Relaxed structures from a DFT study of acetylacetone (enol) adsorbed on amorphous SiO2 with 2.1 OSiMe3 and 2.1 OH per nm²

They can include metastable forms and reference structures, such as a clean host or a free molecule. Learned potentials proposed many of the starting structures, and made any amorphous part.

A slab (C14H44O62Si32), relaxed in r2SCAN+rVV10 with the first 34 atoms held:
152
Lattice="12.0481 0 0 -0.1842 12.0409 0 0 0 35" pbc="T T F"
H 6.495 8.504 5
H 1.397 2.37 5.221
H 5.891 4.253 5.189
H 11.44 11.547 5.236
O 0.269 11.591 5.618
O 0.771 2.226 5.933
O 8.161 3.645 6.092
H 10.633 4.226 6.212
Si 6.606 3.958 6.436
Si 6.571 8.685 6.449
Si 0.771 0.764 6.654
O 7.192 10.182 6.744
H 2.94 4.14 6.884
Si 9.444 3.98 7.027
O 5.941 2.668 7.147
O 7.549 7.546 7.092
O 5.076 8.57 7.086
O 2.237 0.405 7.21
O 6.488 5.182 7.481
O 9.145 0.083 7.704
O 11.695 0.874 7.784
O 9.067 5.368 7.81
O 3.884 10.753 7.875
O 9.703 2.679 7.951
Si 7.654 6.183 7.968
Si 7.948 10.878 8
Si 3.326 0.06 8.346
Si 10.2 1.178 8.301
Si 4.285 9.267 8.312
O 8.806 9.659 8.647
O 2.967 8.441 8.835
O 6.863 11.426 9.101
O 5.329 9.28 9.562
O 2.308 11.819 9.685
Si 3.015 4.297 8.331
O 3.026 5.894 8.459
O 4.473 1.161 8.659
Si 5.364 2.512 8.663
O 4.382 3.74 8.992
O 1.801 3.608 9.159
O 7.317 6.455 9.521
Si 2.858 7.02 9.573
O 6.544 2.609 9.783
O 10.344 1.103 9.906
Si 9.194 9.472 10.212
O 1.417 6.784 10.279
O 10.67 10.034 10.463
O 11.738 3.27 10.571
O 4.142 7.029 10.579
Si 1.306 3.323 10.678
O 9.018 7.965 10.732
Si 7.096 11.483 10.704
O 9.04 3.165 10.797
Si 10.458 2.359 10.94
Si 4.983 8.391 10.916
Si 7.602 2.431 10.998
Si 7.682 7.065 10.967
Si 2.005 0.301 11.131
O 7.947 0.851 11.071
O 8.154 10.339 11.107
O 1.98 1.933 11.216
O 0.315 11.842 11.356
O 6.42 7.958 11.516
O 1.712 4.582 11.651
Si 1.18 6.125 11.749
O 5.84 11.296 11.706
Si 11.399 10.631 11.774
O 3.99 9.245 11.869
O 8.022 5.936 12.049
O 11.717 6.141 12.341
O 0.233 9.385 12.311
O 2.753 11.624 12.253
O 10.735 1.826 12.431
O 7.045 2.771 12.48
O 1.941 7.206 12.717
O 10.301 11.256 12.812
Si 3.36 10.283 12.941
H 7.835 10.103 13.238
Si 1.132 8.499 13.327
Si 5.935 11.274 13.355
Si 10.266 0.705 13.489
Si 8.435 5.92 13.627
Si 7.322 1.878 13.825
O 6.181 0.742 13.896
O 8.733 1.084 13.868
H 4.289 3.428 13.866
Si 11.286 6.529 13.884
O 9.72 6.906 13.86
O 2.26 9.522 13.87
O 7.148 10.344 13.871
O 4.543 10.709 13.941
O 8.937 4.432 14.012
H 5.15 4.957 14.124
O 0.081 7.858 14.375
O 7.176 6.409 14.492
C 4.621 4.143 14.624
H 5.112 8 14.621
H 8.388 3.989 14.679
O 11.151 0.742 14.827
O 11.684 5.329 14.86
O 7.12 2.808 15.135
H 3.723 4.563 15.087
H 10.616 9.659 15.148
H 7.245 7.07 15.222
H 9.073 10.377 15.625
C 4.794 8.03 15.665
H 3.848 8.558 15.748
H 4.433 1.193 15.856
H 0.385 2.632 15.896
Si 5.705 3.325 15.893
C 10.118 10.247 15.92
H 1.218 11.036 15.938
H 4.672 6.989 15.977
H 1.84 3.596 16.14
Si 10.964 11.874 16.226
C 0.834 3.407 16.521
Si 11.848 4.949 16.459
O 7.034 8.166 16.46
C 5.868 8.656 16.495
C 4.861 1.835 16.628
H 9.655 3.826 16.709
C 0.695 11.612 16.706
H 1.408 0.517 16.835
H 6.764 5.357 16.831
H 10.128 9.656 16.84
H 1.625 6.571 16.868
H 9.521 5.557 17.034
H 9.206 1.04 17.132
H 5.571 1.235 17.202
C 6.253 4.483 17.239
C 10.152 4.676 17.182
H 4.057 2.142 17.302
C 0.653 6.365 17.324
H 0.063 7.283 17.261
C 5.571 9.761 17.339
H 4.577 10.183 17.344
C 10.202 0.794 17.514
H 0.927 3.02 17.539
H 7.762 9.061 17.489
H 0.764 11.053 17.644
H 10.697 1.729 17.782
H 5.394 4.834 17.817
H 6.936 3.983 17.931
O 7.759 9.799 18.19
C 6.535 10.278 18.174
H 10.201 4.482 18.256
H 10.074 0.198 18.422
H 0.817 6.141 18.381
H 7.175 0.163 18.93
C 6.299 11.384 19.136
H 5.276 11.747 19.085
H 6.513 11.034 20.148

A slab (C14H44O62Si32), relaxed in r2SCAN+rVV10 with the first 34 atoms held:
152
Lattice="12.0481 0 0 -0.1842 12.0409 0 0 0 35" pbc="T T F"
H 6.495 8.504 5
H 1.397 2.37 5.221
H 5.891 4.253 5.189
H 11.44 11.547 5.236
O 0.269 11.591 5.618
O 0.771 2.226 5.933
O 8.161 3.645 6.092
H 10.633 4.226 6.212
Si 6.606 3.958 6.436
Si 6.571 8.685 6.449
Si 0.771 0.764 6.654
O 7.192 10.182 6.744
H 2.94 4.14 6.884
Si 9.444 3.98 7.027
O 5.941 2.668 7.147
O 7.549 7.546 7.092
O 5.076 8.57 7.086
O 2.237 0.405 7.21
O 6.488 5.182 7.481
O 9.145 0.083 7.704
O 11.695 0.874 7.784
O 9.067 5.368 7.81
O 3.884 10.753 7.875
O 9.703 2.679 7.951
Si 7.654 6.183 7.968
Si 7.948 10.878 8
Si 3.326 0.06 8.346
Si 10.2 1.178 8.301
Si 4.285 9.267 8.312
O 8.806 9.659 8.647
O 2.967 8.441 8.835
O 6.863 11.426 9.101
O 5.329 9.28 9.562
O 2.308 11.819 9.685
Si 3.022 4.298 8.332
O 3.031 5.894 8.464
O 4.475 1.16 8.661
Si 5.37 2.51 8.665
O 4.389 3.74 8.993
O 1.809 3.606 9.157
O 7.314 6.463 9.519
Si 2.856 7.021 9.576
O 6.561 2.614 9.779
O 10.337 1.085 9.905
Si 9.192 9.474 10.214
O 1.413 6.783 10.28
O 10.668 10.033 10.471
O 11.745 3.251 10.56
O 4.137 7.035 10.585
Si 1.315 3.321 10.677
O 9.015 7.966 10.735
Si 7.091 11.481 10.705
Si 10.484 2.324 10.94
O 9.061 3.152 10.856
Si 4.977 8.399 10.92
Si 7.596 2.42 11.012
Si 7.674 7.075 10.968
Si 2.001 0.299 11.131
O 7.951 0.848 11.065
O 8.151 10.339 11.106
O 1.986 1.931 11.216
O 0.304 11.853 11.342
O 6.414 7.964 11.522
O 1.707 4.582 11.648
O 5.834 11.305 11.703
Si 1.174 6.126 11.751
Si 11.397 10.639 11.779
O 3.989 9.252 11.875
O 8 5.942 12.043
O 11.71 6.134 12.342
O 0.244 9.404 12.315
O 2.735 11.617 12.257
O 10.759 1.822 12.44
O 7.048 2.785 12.487
H 9.319 3.9 12.743
O 1.931 7.209 12.718
O 10.298 11.265 12.815
Si 3.358 10.287 12.952
Si 1.126 8.503 13.334
H 7.86 10.158 13.262
Si 5.936 11.298 13.357
Si 10.267 0.709 13.508
O 9.17 4.25 13.63
Si 8.521 5.741 13.578
O 6.199 0.765 13.882
O 8.737 1.106 13.861
Si 7.331 1.925 13.868
Si 11.297 6.504 13.899
O 9.714 6.816 13.912
O 2.264 9.515 13.881
O 7.133 10.341 13.867
O 4.541 10.733 13.941
H 4.205 3.328 13.974
H 5.082 4.858 14.128
O 0.059 7.863 14.366
H 5.34 7.914 14.366
O 7.331 5.929 14.625
C 4.564 4.077 14.686
O 11.154 0.739 14.841
O 11.754 5.316 14.862
H 10.59 9.664 15.147
O 7.096 2.81 15.176
H 3.683 4.52 15.158
H 7.339 6.688 15.261
C 4.96 7.888 15.391
H 4.018 8.427 15.447
H 4.805 6.834 15.635
H 9.054 10.387 15.641
H 4.492 1.112 15.896
H 0.421 2.611 15.928
Si 5.694 3.293 15.944
C 10.101 10.25 15.926
H 1.206 11.017 15.958
Si 10.956 11.87 16.243
H 1.806 3.634 16.308
H 9.522 3.793 16.339
C 5.991 8.452 16.312
O 7.133 7.905 16.358
Si 11.741 4.894 16.466
C 0.78 3.394 16.598
C 4.868 1.782 16.671
C 0.684 11.596 16.724
H 10.112 9.653 16.842
H 1.404 0.497 16.855
H 9.376 5.467 16.868
C 9.982 4.561 16.967
H 6.68 5.323 16.989
H 9.199 1.043 17.143
H 1.411 6.557 17.117
H 4.715 10.031 17.079
C 5.682 9.557 17.15
H 5.574 1.22 17.286
H 4.027 2.073 17.308
C 6.176 4.424 17.339
H 11.838 7.219 17.322
C 0.396 6.318 17.445
C 10.192 0.79 17.527
H 7.815 8.74 17.472
H 0.804 2.995 17.615
H 0.747 11.036 17.661
H 10.688 1.723 17.798
H 5.291 4.722 17.909
H 6.851 3.907 18.025
H 9.915 4.237 18.009
C 6.599 10.013 18.07
O 7.789 9.466 18.183
H 10.063 0.193 18.434
H 0.434 6.084 18.512
H 7.056 11.934 18.829
H 5.331 11.506 18.926
C 6.345 11.126 19.018
H 6.52 10.78 20.039

A slab (C14H44O62Si32), relaxed in r2SCAN+rVV10 with the first 34 atoms held:
152
Lattice="12.0481 0 0 -0.1842 12.0409 0 0 0 35" pbc="T T F"
H 6.495 8.504 5
H 1.397 2.37 5.221
H 5.891 4.253 5.189
H 11.44 11.547 5.236
O 0.269 11.591 5.618
O 0.771 2.226 5.933
O 8.161 3.645 6.092
H 10.633 4.226 6.212
Si 6.606 3.958 6.436
Si 6.571 8.685 6.449
Si 0.771 0.764 6.654
O 7.192 10.182 6.744
H 2.94 4.14 6.884
Si 9.444 3.98 7.027
O 5.941 2.668 7.147
O 7.549 7.546 7.092
O 5.076 8.57 7.086
O 2.237 0.405 7.21
O 6.488 5.182 7.481
O 9.145 0.083 7.704
O 11.695 0.874 7.784
O 9.067 5.368 7.81
O 3.884 10.753 7.875
O 9.703 2.679 7.951
Si 7.654 6.183 7.968
Si 7.948 10.878 8
Si 3.326 0.06 8.346
Si 10.2 1.178 8.301
Si 4.285 9.267 8.312
O 8.806 9.659 8.647
O 2.967 8.441 8.835
O 6.863 11.426 9.101
O 5.329 9.28 9.562
O 2.308 11.819 9.685
Si 3.015 4.292 8.331
O 3.016 5.889 8.448
O 4.472 1.163 8.66
Si 5.365 2.514 8.665
O 4.386 3.746 8.99
O 1.81 3.586 9.159
O 7.323 6.435 9.529
Si 2.853 7.014 9.565
O 6.541 2.615 9.79
O 10.343 1.096 9.907
Si 9.198 9.487 10.219
O 1.41 6.768 10.267
O 10.665 10.051 10.527
O 11.748 3.252 10.574
O 4.146 7.016 10.561
Si 1.317 3.305 10.681
O 9.014 7.973 10.715
Si 7.094 11.491 10.701
O 9.047 3.172 10.781
Si 10.458 2.354 10.938
Si 4.972 8.386 10.905
Si 7.609 2.44 10.999
Si 7.675 7.083 10.96
Si 2.018 0.28 11.143
O 7.939 0.86 11.077
O 8.163 10.36 11.107
O 1.984 1.914 11.227
O 0.335 11.816 11.415
O 6.418 7.984 11.497
O 1.725 4.569 11.644
Si 1.184 6.111 11.742
O 5.835 11.296 11.695
O 3.98 9.224 11.859
Si 11.394 10.628 11.851
O 7.976 6.02 12.123
O 2.791 11.596 12.237
O 11.726 6.109 12.346
O 10.704 1.839 12.439
O 0.186 9.361 12.403
O 7.088 2.8 12.492
O 1.958 7.199 12.686
Si 3.374 10.253 12.95
O 10.326 11.287 12.913
H 7.976 10.337 13.301
Si 5.94 11.261 13.343
Si 1.149 8.462 13.358
Si 10.267 0.757 13.555
Si 8.311 6.32 13.701
Si 7.302 1.889 13.84
H 4.211 3.205 13.784
O 9.745 7.089 13.774
O 7.158 10.293 13.815
O 6.182 0.732 13.873
O 8.717 1.101 13.902
H 4.956 4.806 13.878
Si 11.251 6.52 13.87
O 2.277 9.495 13.874
O 4.576 10.658 13.935
H 7.014 8.146 14.117
H 1.882 0.326 14.186
O 7.163 7.231 14.391
O 0.159 7.746 14.415
C 4.485 4.014 14.468
O 8.528 4.969 14.52
H 7.879 4.27 14.705
O 11.103 0.905 14.904
H 3.557 4.417 14.884
O 11.426 5.272 14.852
O 7.032 2.859 15.101
H 11.381 9.99 15.133
C 1.844 0.576 15.246
H 2.1 1.635 15.337
H 3.561 7.296 15.711
Si 5.606 3.415 15.829
H 2.424 12.027 15.757
Si 0.164 0.224 15.943
H 4.599 1.191 16.142
C 11.673 10.445 16.079
H 10.27 2.853 16.306
H 8.325 10.633 16.266
H 6.605 5.617 16.383
H 0.512 9.922 16.445
H 1.416 3.728 16.453
Si 11.381 5.064 16.503
H 5.97 7.885 16.521
H 2.222 8.189 16.489
H 8.229 8.864 16.463
C 3.26 7.878 16.586
H 1.756 5.438 16.722
C 5.568 8.869 16.711
C 4.849 2.029 16.794
H 9.146 4.117 16.804
C 4.156 9.071 16.763
H 10.862 10.259 16.788
C 10.159 3.737 16.936
C 6.126 4.809 16.941
C 7.904 9.823 16.863
C 6.423 9.929 16.872
C 1.08 4.621 16.986
H 9.859 6.952 16.953
O 3.655 10.201 16.97
H 11.538 7.491 17.063
H 4.943 11.041 17.067
O 5.961 11.15 17.062
H 3.929 2.364 17.281
C 10.858 6.669 17.296
H 5.25 5.225 17.447
H 3.357 7.223 17.456
C -0.012 0.968 17.636
H 5.531 1.664 17.564
H 0.263 2.022 17.672
H 6.819 4.464 17.711
H 8.282 9.932 17.884
H 11.02 0.867 18.021
H 10.277 3.429 17.978
H 1.181 4.433 18.058
H 0.657 0.426 18.312
H 10.812 6.564 18.383

A slab (C14H44O62Si32), relaxed in r2SCAN+rVV10 with the first 34 atoms held:
152
Lattice="12.0481 0 0 -0.1842 12.0409 0 0 0 35" pbc="T T F"
H 6.495 8.504 5
H 1.397 2.37 5.221
H 5.891 4.253 5.189
H 11.44 11.547 5.236
O 0.269 11.591 5.618
O 0.771 2.226 5.933
O 8.161 3.645 6.092
H 10.633 4.226 6.212
Si 6.606 3.958 6.436
Si 6.571 8.685 6.449
Si 0.771 0.764 6.654
O 7.192 10.182 6.744
H 2.94 4.14 6.884
Si 9.444 3.98 7.027
O 5.941 2.668 7.147
O 7.549 7.546 7.092
O 5.076 8.57 7.086
O 2.237 0.405 7.21
O 6.488 5.182 7.481
O 9.145 0.083 7.704
O 11.695 0.874 7.784
O 9.067 5.368 7.81
O 3.884 10.753 7.875
O 9.703 2.679 7.951
Si 7.654 6.183 7.968
Si 7.948 10.878 8
Si 3.326 0.06 8.346
Si 10.2 1.178 8.301
Si 4.285 9.267 8.312
O 8.806 9.659 8.647
O 2.967 8.441 8.835
O 6.863 11.426 9.101
O 5.329 9.28 9.562
O 2.308 11.819 9.685
Si 3.016 4.297 8.331
O 3.028 5.894 8.458
O 4.473 1.16 8.659
Si 5.364 2.512 8.663
O 4.382 3.74 8.992
O 1.801 3.609 9.158
O 7.317 6.454 9.522
Si 2.858 7.019 9.572
O 6.544 2.609 9.781
O 10.343 1.103 9.906
Si 9.192 9.472 10.213
O 1.416 6.784 10.276
O 10.669 10.033 10.467
O 11.736 3.271 10.57
O 4.141 7.029 10.579
Si 1.304 3.324 10.678
O 9.017 7.965 10.732
Si 7.096 11.484 10.704
O 9.04 3.166 10.797
Si 10.457 2.36 10.94
Si 4.982 8.391 10.916
Si 7.602 2.431 10.996
Si 7.682 7.065 10.968
Si 2.002 0.301 11.13
O 7.947 0.852 11.069
O 8.153 10.339 11.107
O 1.978 1.933 11.216
O 0.311 11.845 11.352
O 6.419 7.957 11.516
O 1.71 4.582 11.651
Si 1.177 6.126 11.745
O 5.839 11.298 11.706
Si 11.397 10.634 11.776
O 3.992 9.246 11.87
O 8.021 5.938 12.052
O 11.713 6.147 12.334
O 0.235 9.392 12.315
O 2.747 11.622 12.253
O 10.735 1.829 12.431
O 7.041 2.772 12.477
O 1.939 7.207 12.714
O 10.3 11.26 12.815
Si 3.359 10.283 12.941
H 7.84 10.116 13.248
Si 1.132 8.499 13.328
Si 5.933 11.276 13.355
Si 10.264 0.71 13.491
Si 8.437 5.917 13.629
Si 7.319 1.883 13.825
H 4.292 3.459 13.823
O 6.18 0.744 13.895
O 8.729 1.085 13.865
Si 11.286 6.527 13.88
O 9.721 6.903 13.863
O 2.262 9.518 13.871
O 7.142 10.341 13.873
O 4.54 10.713 13.941
O 8.938 4.424 14.005
H 5.172 4.977 14.083
O 0.08 7.856 14.374
O 7.181 6.398 14.504
C 4.628 4.172 14.582
H 5.11 7.996 14.611
H 8.4 3.992 14.686
O 11.148 0.749 14.829
O 11.688 5.321 14.846
H 3.732 4.607 15.035
O 7.11 2.813 15.132
H 10.612 9.659 15.129
H 7.249 7.069 15.225
H 9.082 10.387 15.629
C 4.793 8.033 15.656
H 3.845 8.558 15.735
H 4.365 1.239 15.789
H 0.417 2.612 15.849
Si 5.685 3.34 15.865
C 10.129 10.246 15.911
H 1.237 11.019 15.872
H 4.676 6.994 15.976
H 1.869 3.587 16.063
Si 10.991 11.865 16.217
Si 11.875 4.922 16.438
C 0.873 3.388 16.467
O 7.03 8.176 16.457
C 5.866 8.671 16.478
C 4.808 1.856 16.573
H 9.695 3.776 16.698
C 0.73 11.591 16.655
H 1.45 0.493 16.781
H 6.744 5.356 16.838
H 1.646 6.549 16.843
H 10.145 9.648 16.827
H 9.548 5.504 17.038
H 5.503 1.229 17.134
H 9.267 1.042 17.178
C 6.219 4.484 17.229
C 10.188 4.627 17.174
H 4.01 2.169 17.252
C 0.681 6.332 17.31
H 0.085 7.247 17.267
C 5.57 9.792 17.3
H 4.578 10.22 17.291
C 10.265 0.776 17.538
H 0.993 2.996 17.48
H 7.756 9.084 17.474
H 0.817 11.024 17.587
H 10.779 1.699 17.811
H 5.352 4.837 17.794
H 6.884 3.972 17.929
C 6.532 10.321 18.129
H 10.248 4.424 18.246
O 7.753 9.835 18.162
H 10.146 0.167 18.438
H 0.862 6.095 18.361
H 7.165 0.23 18.823
H 5.274 11.802 19.023
C 6.301 11.45 19.065
H 6.539 11.131 20.082

A slab (C14H44O62Si32), relaxed in r2SCAN+rVV10 with the first 34 atoms held:
152
Lattice="12.0481 0 0 -0.1842 12.0409 0 0 0 35" pbc="T T F"
H 6.495 8.504 5
H 1.397 2.37 5.221
H 5.891 4.253 5.189
H 11.44 11.547 5.236
O 0.269 11.591 5.618
O 0.771 2.226 5.933
O 8.161 3.645 6.092
H 10.633 4.226 6.212
Si 6.606 3.958 6.436
Si 6.571 8.685 6.449
Si 0.771 0.764 6.654
O 7.192 10.182 6.744
H 2.94 4.14 6.884
Si 9.444 3.98 7.027
O 5.941 2.668 7.147
O 7.549 7.546 7.092
O 5.076 8.57 7.086
O 2.237 0.405 7.21
O 6.488 5.182 7.481
O 9.145 0.083 7.704
O 11.695 0.874 7.784
O 9.067 5.368 7.81
O 3.884 10.753 7.875
O 9.703 2.679 7.951
Si 7.654 6.183 7.968
Si 7.948 10.878 8
Si 3.326 0.06 8.346
Si 10.2 1.178 8.301
Si 4.285 9.267 8.312
O 8.806 9.659 8.647
O 2.967 8.441 8.835
O 6.863 11.426 9.101
O 5.329 9.28 9.562
O 2.308 11.819 9.685
Si 3.017 4.298 8.332
O 3.031 5.895 8.452
O 4.474 1.161 8.66
Si 5.367 2.512 8.668
O 4.383 3.741 8.991
O 1.804 3.618 9.169
O 7.319 6.437 9.53
Si 2.861 7.018 9.569
O 6.534 2.612 9.807
O 10.335 1.088 9.905
Si 9.203 9.466 10.208
O 1.419 6.785 10.271
O 10.689 10.008 10.448
O 11.733 3.249 10.566
O 4.145 7.025 10.575
Si 1.299 3.322 10.684
O 9.009 7.959 10.724
Si 7.104 11.473 10.701
O 9.043 3.16 10.793
Si 10.454 2.342 10.938
Si 4.968 8.397 10.912
Si 7.606 2.426 11.011
Si 7.666 7.074 10.97
Si 2.01 0.3 11.135
O 7.938 0.846 11.076
O 8.182 10.35 11.101
O 1.984 1.935 11.221
O 0.312 11.85 11.344
O 6.412 7.985 11.507
O 1.668 4.586 11.665
Si 1.151 6.139 11.739
O 5.851 11.263 11.701
O 3.959 9.246 11.846
Si 11.422 10.613 11.753
O 7.958 5.998 12.124
O 11.676 6.209 12.291
O 0.291 9.387 12.268
O 2.75 11.623 12.264
O 10.719 1.809 12.432
O 7.111 2.76 12.521
O 1.931 7.186 12.727
O 10.316 11.217 12.799
Si 3.356 10.273 12.945
Si 1.144 8.501 13.324
H 7.961 10.24 13.347
Si 5.948 11.218 13.348
Si 10.293 0.663 13.485
Si 8.296 6.227 13.715
Si 7.354 1.823 13.847
H 4.402 3.373 13.768
Si 11.229 6.602 13.833
O 9.694 7.061 13.8
O 7.133 10.223 13.843
O 6.216 0.685 13.888
O 8.754 1.005 13.88
O 2.27 9.51 13.882
O 4.561 10.661 13.934
H 5.3 4.883 13.986
H 6.967 7.979 14.235
H 1.786 3.438 14.344
O 0.057 7.897 14.353
C 4.724 4.112 14.506
O 8.615 4.851 14.457
O 7.114 7.051 14.452
H 7.992 4.164 14.743
O 11.203 0.7 14.796
O 11.556 5.373 14.796
H 3.831 4.591 14.91
H 0.523 2.503 15.141
O 7.143 2.751 15.15
C 1.294 3.257 15.303
H 2.421 6.357 15.405
H 10.51 9.685 15.383
H 9.027 10.549 15.814
Si 5.727 3.345 15.871
Si 0.557 4.824 15.937
H 1.247 11.034 15.936
H 4.439 1.226 15.981
H 2.043 2.849 15.986
C 10.065 10.367 16.11
C 1.85 6.109 16.303
Si 11.022 11.957 16.272
H 6.785 5.457 16.612
C 4.855 1.931 16.703
H 1.428 7.034 16.698
C 0.752 11.634 16.704
H 1.495 0.525 16.811
H 9.655 5.995 16.785
H 2.548 5.719 17.049
H 11.045 7.085 16.995
C 6.286 4.616 17.099
H 10.038 9.845 17.071
H 9.352 1.25 17.19
H 4.041 2.304 17.33
O 11.745 4.414 17.285
H 5.542 1.383 17.352
C 10.392 1.068 17.477
H 10.901 2.034 17.486
C 10.352 6.417 17.511
H 5.42 5.015 17.636
H 0.83 11.09 17.648
H 6.966 4.187 17.839
C 11.085 5.3 18.245
H 9.789 7.016 18.23
H 9.364 3.993 18.262
H 10.395 0.668 18.494
H 0.858 3.717 18.508
C 10.078 4.413 18.973
O 1.478 3.944 19.227
C 0.057 5.854 19.208
H 10.589 3.597 19.485
C 1.137 5.194 19.647
H 11.924 6.847 19.601
H 9.537 5 19.717
H 3.111 5.803 20.171
C 2.119 5.733 20.626
H 1.82 6.718 20.978
H 2.205 5.057 21.48

A slab (C14H44O62Si32), relaxed in r2SCAN+rVV10 with the first 34 atoms held:
152
Lattice="12.0481 0 0 -0.1842 12.0409 0 0 0 35" pbc="T T F"
H 6.495 8.504 5
H 1.397 2.37 5.221
H 5.891 4.253 5.189
H 11.44 11.547 5.236
O 0.269 11.591 5.618
O 0.771 2.226 5.933
O 8.161 3.645 6.092
H 10.633 4.226 6.212
Si 6.606 3.958 6.436
Si 6.571 8.685 6.449
Si 0.771 0.764 6.654
O 7.192 10.182 6.744
H 2.94 4.14 6.884
Si 9.444 3.98 7.027
O 5.941 2.668 7.147
O 7.549 7.546 7.092
O 5.076 8.57 7.086
O 2.237 0.405 7.21
O 6.488 5.182 7.481
O 9.145 0.083 7.704
O 11.695 0.874 7.784
O 9.067 5.368 7.81
O 3.884 10.753 7.875
O 9.703 2.679 7.951
Si 7.654 6.183 7.968
Si 7.948 10.878 8
Si 3.326 0.06 8.346
Si 10.2 1.178 8.301
Si 4.285 9.267 8.312
O 8.806 9.659 8.647
O 2.967 8.441 8.835
O 6.863 11.426 9.101
O 5.329 9.28 9.562
O 2.308 11.819 9.685
Si 3.016 4.295 8.331
O 3.031 5.892 8.448
O 4.474 1.16 8.66
Si 5.367 2.512 8.668
O 4.384 3.74 8.992
O 1.804 3.607 9.163
O 7.318 6.441 9.527
Si 2.862 7.015 9.565
O 6.536 2.611 9.804
O 10.339 1.092 9.907
Si 9.206 9.472 10.208
O 1.421 6.776 10.266
O 10.687 10.023 10.458
O 11.737 3.251 10.574
O 4.149 7.02 10.568
Si 1.305 3.315 10.681
O 9.016 7.963 10.719
Si 7.103 11.473 10.703
O 9.042 3.159 10.802
Si 10.457 2.344 10.943
Si 4.972 8.392 10.909
Si 7.605 2.424 11.013
Si 7.671 7.08 10.963
Si 2.017 0.293 11.14
O 7.94 0.845 11.076
O 8.179 10.349 11.102
O 1.982 1.926 11.22
O 0.329 11.827 11.374
O 6.416 7.985 11.505
O 1.694 4.576 11.655
Si 1.171 6.124 11.736
O 5.854 11.266 11.709
O 3.965 9.24 11.845
Si 11.415 10.608 11.776
O 7.971 6.002 12.112
O 11.7 6.177 12.3
O 0.241 9.356 12.305
O 2.773 11.624 12.261
O 10.721 1.811 12.438
O 7.093 2.754 12.518
O 1.952 7.186 12.708
O 10.314 11.228 12.819
Si 3.364 10.268 12.942
Si 1.147 8.478 13.325
H 7.97 10.252 13.358
Si 5.95 11.216 13.356
Si 10.289 0.676 13.501
Si 8.322 6.223 13.699
Si 7.34 1.826 13.848
Si 11.251 6.562 13.841
O 9.722 7.053 13.792
O 7.14 10.226 13.85
O 6.209 0.682 13.904
O 8.746 1.019 13.883
O 2.264 9.508 13.864
O 4.566 10.645 13.938
H 4.333 3.546 13.954
H 5.329 5.003 14.104
H 6.995 7.971 14.241
O 8.637 4.83 14.411
O 0.104 7.833 14.375
O 7.143 7.04 14.451
H 7.995 4.161 14.697
C 4.755 4.262 14.665
O 11.187 0.729 14.823
O 11.554 5.305 14.773
O 7.142 2.765 15.143
H 3.922 4.789 15.138
H 10.545 9.667 15.185
H 0.519 2.58 15.502
H 1.904 3.667 15.627
H 1.326 10.936 15.697
H 9.11 10.479 15.827
H 2.147 6.263 15.914
H 3.686 8.231 15.945
Si 5.802 3.416 15.95
C 10.171 10.28 16.007
H 4.523 1.303 16.063
C 0.979 3.357 16.118
Si 11.133 11.86 16.222
Si 11.865 4.784 16.301
C 0.893 11.538 16.499
H 1.639 0.432 16.557
H 7.029 5.445 16.64
H 1.228 8.421 16.617
H 9.726 3.638 16.664
C 4.874 2.043 16.786
H 10.239 9.675 16.916
C 1.879 6.423 16.972
C 3.365 8.472 16.962
H 1.245 2.93 17.087
H 3.383 9.558 17.057
C 10.287 4.416 17.182
C 6.556 4.607 17.158
H 9.661 5.31 17.213
O 0.5 6.025 17.159
C 1.973 7.923 17.243
H 3.999 2.454 17.299
H 9.56 1.099 17.4
H 1.047 10.995 17.435
H 5.489 1.53 17.529
H 3.812 5.491 17.498
C 10.591 0.808 17.619
H 4.102 8.058 17.653
H 11.162 1.716 17.815
H 7.317 4.108 17.762
H 5.814 5.024 17.84
C 2.791 5.604 17.837
H 10.47 4.088 18.208
H 1.693 8.097 18.288
H 10.581 0.216 18.537
H 0.648 5.569 18.902
C 2.455 5.043 19.009
H 4.377 4.196 19.436
O 1.212 5.113 19.554
C 3.378 4.246 19.864
H 2.993 3.231 19.988
H 3.439 4.688 20.862
